Relaxed structures: GdSi on InGaAs2(001)

The contact is strained to fit the semiconductor's face, in one or more orientations, and the learned potential PET-MAD chose the terminations. DFT then relaxed each cell, with the semiconductor's middle held.

A periodic cell with two interfaces (As56Ga23Gd50In24Si40), relaxed in r2SCAN:
193
Lattice="4.1541 8.3083 0 -8.3083 8.3083 0 2.715 -6.0575 44.5722" pbc="T T T"
As -2.077 4.154 0
As 2.077 4.154 0
As -6.231 8.308 0
As -2.077 8.308 0
As 2.077 8.308 0
As -2.077 12.462 0
In -2.077 2.077 1.597
In -6.231 6.231 1.597
In -2.077 6.231 1.597
In 2.077 6.231 1.597
In -6.231 10.385 1.597
In -2.077 10.385 1.597
As 0 2.077 3.195
As -4.154 6.231 3.195
As 0 6.231 3.195
As -4.154 10.385 3.195
As 0 10.385 3.195
As -4.154 14.539 3.195
Ga 0 0 4.557
Ga -4.154 4.154 4.557
Ga 0 4.154 4.557
Ga -4.154 8.308 4.557
Ga 0 8.308 4.557
Ga -4.154 12.462 4.557
As -2.092 4.085 5.891
As 2.091 4.224 5.855
As -6.252 8.258 5.903
As -2.062 8.356 5.915
As 2.08 8.337 5.962
As -2.083 12.441 5.952
In -6.2 10.421 7.334
In -2.108 6.208 7.374
In 2.003 6.236 7.536
In -1.993 2.091 7.623
In -6.433 6.208 7.554
In -1.885 10.383 7.606
As -4.23 6.21 8.935
As -4.139 10.273 8.924
As 0.191 2.447 9.02
As -0.125 6.05 9.005
As 3.997 6.234 9.269
As 0.143 10.446 9.359
Ga -0.127 8.065 10.302
Ga -4.266 8.214 10.281
Ga 0.182 0.535 10.438
Ga -4.152 12.176 10.406
Ga -4.193 4.487 10.635
Gd -0.019 4.308 11.382
As -2.182 8.334 11.603
As -6.212 8.011 11.885
As -2.192 12.406 11.916
Gd 3.805 6.462 12.236
As -1.11 1.589 12.26
As 2.657 3.686 12.349
As 0.948 7.108 12.321
As -2.625 4.633 12.49
Gd -0.143 10.322 12.644
Gd -4.158 9.19 13.223
Gd -4.839 5.612 13.95
Gd 1.095 2.023 14.146
Gd -1.338 6.924 14.066
Gd -3.672 12.115 14.435
Gd 2.059 8.594 14.517
Si -3.414 2.909 15.39
Si -0.019 4.565 15.363
Si 3.338 6.213 15.435
Si -5.891 8.016 15.52
Si -2.502 9.623 15.519
Si -3.57 7.497 15.956
Si -1.105 2.557 16.071
Si 2.216 4.152 16.089
Si -6.835 5.892 16.105
Si -0.257 9.103 16.06
Gd -2.385 5.09 17.216
Gd -4.851 10.106 17.244
Gd 0.112 0.141 17.295
Gd 0.917 6.712 17.27
Gd -1.493 11.77 17.251
Gd -2.801 1.746 18.384
Gd 0.529 3.427 18.413
Gd 3.887 5.09 18.375
Gd -5.247 6.787 18.402
Gd -1.969 8.405 18.382
Si 1.828 0.884 19.577
Si -3.979 4.196 19.557
Si -0.689 5.84 19.559
Si 2.647 7.497 19.566
Si -3.148 10.84 19.565
Si -0.485 1.308 20.187
Si 2.855 2.986 20.19
Si -2.975 6.304 20.185
Si 0.339 7.949 20.176
Si -2.128 12.952 20.175
Gd -0.849 10.384 21.348
Gd 0.806 -1.25 21.35
Gd -1.69 3.731 21.364
Gd 1.633 5.398 21.355
Gd -4.177 8.728 21.356
Gd 1.217 2.075 22.5
Gd 4.549 3.743 22.498
Gd -4.596 5.4 22.493
Gd -1.274 7.062 22.504
Gd 2.05 8.715 22.493
Si 2.42 -0.349 23.666
Si -3.385 2.977 23.668
Si -0.067 4.635 23.666
Si 3.265 6.296 23.67
Si -2.546 9.62 23.663
Si 1.418 -2.458 24.302
Si -1.086 2.517 24.302
Si 2.236 4.19 24.287
Si -3.588 7.503 24.298
Si -0.241 9.178 24.293
Gd 3.447 1.761 25.421
Gd -2.374 5.08 25.436
Gd 0.112 0.091 25.48
Gd 0.954 6.763 25.45
Gd -1.508 11.749 25.461
Gd 0.528 3.434 26.591
Gd 3.833 5.112 26.586
Gd -1.945 8.419 26.551
Gd -2.787 1.789 26.653
Gd -5.277 6.758 26.661
Si -3.142 10.789 27.716
Si 1.805 0.845 27.763
Si -0.672 5.874 27.754
Si 2.613 7.503 27.812
Si -3.976 4.202 27.857
Si 2.87 2.947 28.282
Si -6.308 4.607 28.392
Si -0.514 1.309 28.514
Si -2.962 6.34 28.466
Si 0.341 7.933 28.469
Gd 0.726 -1.245 29.595
Gd 1.58 5.345 29.577
Gd -0.917 10.325 29.576
Gd 4.082 0.52 29.654
Gd -1.639 3.906 29.679
In 4.283 3.98 30.616
In 1.196 2.281 30.687
Gd -4.916 5.245 30.947
As -2.521 6.742 30.922
Gd -2.122 0.32 30.987
As 2.294 -0.247 31.684
As -3.352 2.922 31.684
As -0.381 5.959 31.694
As -2.868 10.191 31.772
As 3.021 6.106 31.987
As -0.232 1.64 32.898
In -1.426 4.02 33.258
Gd -3.86 7.949 33.584
As 2.769 -2.98 33.708
Gd -0.953 10.643 33.755
Gd 0.601 -0.991 33.877
In 1.037 8.103 33.954
In 4.706 3.447 34.767
Gd 0.57 2.327 35.451
As -1.488 8.264 35.499
As 2.695 0.326 35.802
As -1.882 4.24 35.936
As 2.515 4.426 35.882
As -1.327 0.076 35.966
In -4.668 4.482 36.087
Ga -1.449 10.366 36.937
Ga -1.401 6.427 37.18
Ga 2.831 -1.69 37.306
Ga -1.67 2.099 37.422
Ga 2.872 2.336 37.361
Ga 2.77 6.394 37.387
As 4.94 2.244 38.606
As 0.615 2.255 38.625
As 0.636 6.4 38.633
As 0.728 -1.902 38.667
As -3.707 2.206 38.67
As -3.406 6.474 38.696
In 0.638 0.174 40.249
In 4.792 0.174 40.249
In -3.516 4.328 40.249
In 0.638 4.328 40.249
In 4.792 4.328 40.249
In 0.638 8.482 40.249
As 2.715 -3.98 41.847
As -1.439 0.174 41.847
As 2.715 0.174 41.847
As -1.439 4.328 41.847
As 2.715 4.328 41.847
As -1.439 8.482 41.847
Ga 2.715 -1.903 43.209
Ga -1.439 2.251 43.209
Ga 2.715 2.251 43.209
Ga -1.439 6.405 43.209
Ga 2.715 6.405 43.209
Ga -1.439 10.559 43.209

A periodic cell with two interfaces (As33Ga16Gd25In14Si18), relaxed in r2SCAN:
106
Lattice="4.1541 4.1541 0 -8.3083 8.3083 0 0.5289 -2.7254 37.8846" pbc="T T T"
As -2.077 4.154 0
As 2.077 4.154 0
As -6.231 8.308 0
As -2.077 8.308 0
In -2.077 2.077 1.597
In 2.077 2.077 1.597
In -6.231 6.231 1.597
In -2.077 6.231 1.597
As 0 2.077 3.195
As -4.154 6.231 3.195
As 0 6.231 3.195
As -4.154 10.385 3.195
Ga 0 0 4.557
Ga -4.154 4.154 4.557
Ga 0 4.154 4.557
Ga -4.154 8.308 4.557
As -2.074 4.039 5.881
As 2.064 4.191 5.936
As -6.231 8.306 5.925
As -2.07 8.364 5.881
In -1.997 6.196 7.293
In 1.923 2.095 7.504
In -6.128 6.24 7.566
In -2.041 2.053 7.666
As -4.21 10.409 8.974
As -3.909 6.241 9.055
As -0.124 6.191 9.06
As 0 2.216 9.332
Ga 0.333 -0.001 10.279
Ga -4.26 4.119 10.34
Ga -4.002 8.394 10.379
Gd -0.649 4.521 11.452
Ga -6.028 7.537 11.534
As -2.746 2.575 11.843
As -2.013 9.141 11.765
As 0.716 3.108 13.45
As -2.264 5.874 13.451
As -5.288 8.337 13.716
Gd -4.386 3.756 13.837
Gd -1.586 1.065 13.948
Gd -3.094 10.474 14.163
Gd -0.842 4.459 15.441
Gd 1.852 1.717 15.549
Gd -3.6 7.13 15.527
Si -0.193 -0.34 16.421
Si -2.922 2.393 16.381
Si -5.665 5.117 16.435
Si -3.899 9.72 17.128
Si 1.6 4.187 17.159
Si -1.131 6.909 17.154
Gd -0.44 2.126 18.249
Gd -5.975 7.656 18.235
Gd -3.186 4.867 18.255
Gd 3.022 2.808 19.361
Gd 0.272 5.582 19.38
Gd -2.504 8.341 19.358
Si 0.906 0.678 20.472
Si -1.849 3.461 20.48
Si -4.641 6.219 20.467
Si 0.572 3.105 21.08
Si -2.207 5.889 21.07
Si -4.975 8.646 21.061
Gd -1.543 0.989 22.184
Gd -4.328 3.773 22.179
Gd -7.089 6.526 22.188
Gd 1.922 1.666 23.321
Gd -0.865 4.466 23.302
Gd -3.63 7.228 23.319
Si -0.136 -0.384 24.429
Si -2.907 2.428 24.413
Si -5.659 5.179 24.452
Si 1.621 4.162 25.038
Si -1.197 6.907 25.043
Si -3.932 9.669 25.115
Gd -0.427 2.088 25.978
Gd -3.222 4.89 26.112
Gd -5.993 7.652 26.084
Gd 0.342 5.656 27.25
Gd 2.957 2.843 27.357
Gd -2.355 8.327 27.382
As 0.776 0.687 28.208
As -4.462 6.533 28.16
In -1.631 3.491 28.389
As -4.113 3.618 29.282
As 0.837 3.743 29.342
In -6.903 6.658 29.33
Ga 0.58 1.616 30.564
Ga -3.691 5.954 30.576
Ga 0.512 5.761 30.674
Ga -3.611 8.675 30.741
As 2.645 1.398 31.905
As -1.505 1.456 31.92
As -1.593 5.596 31.935
As -5.717 5.622 31.968
In -1.548 3.506 33.562
In 2.606 3.506 33.562
In -5.702 7.66 33.562
In -1.548 7.66 33.562
As 0.529 -0.648 35.159
As -3.625 3.506 35.159
As 0.529 3.506 35.159
As -3.625 7.66 35.159
Ga 0.529 1.429 36.522
Ga -3.625 5.583 36.522
Ga 0.529 5.583 36.522
Ga -3.625 9.737 36.522
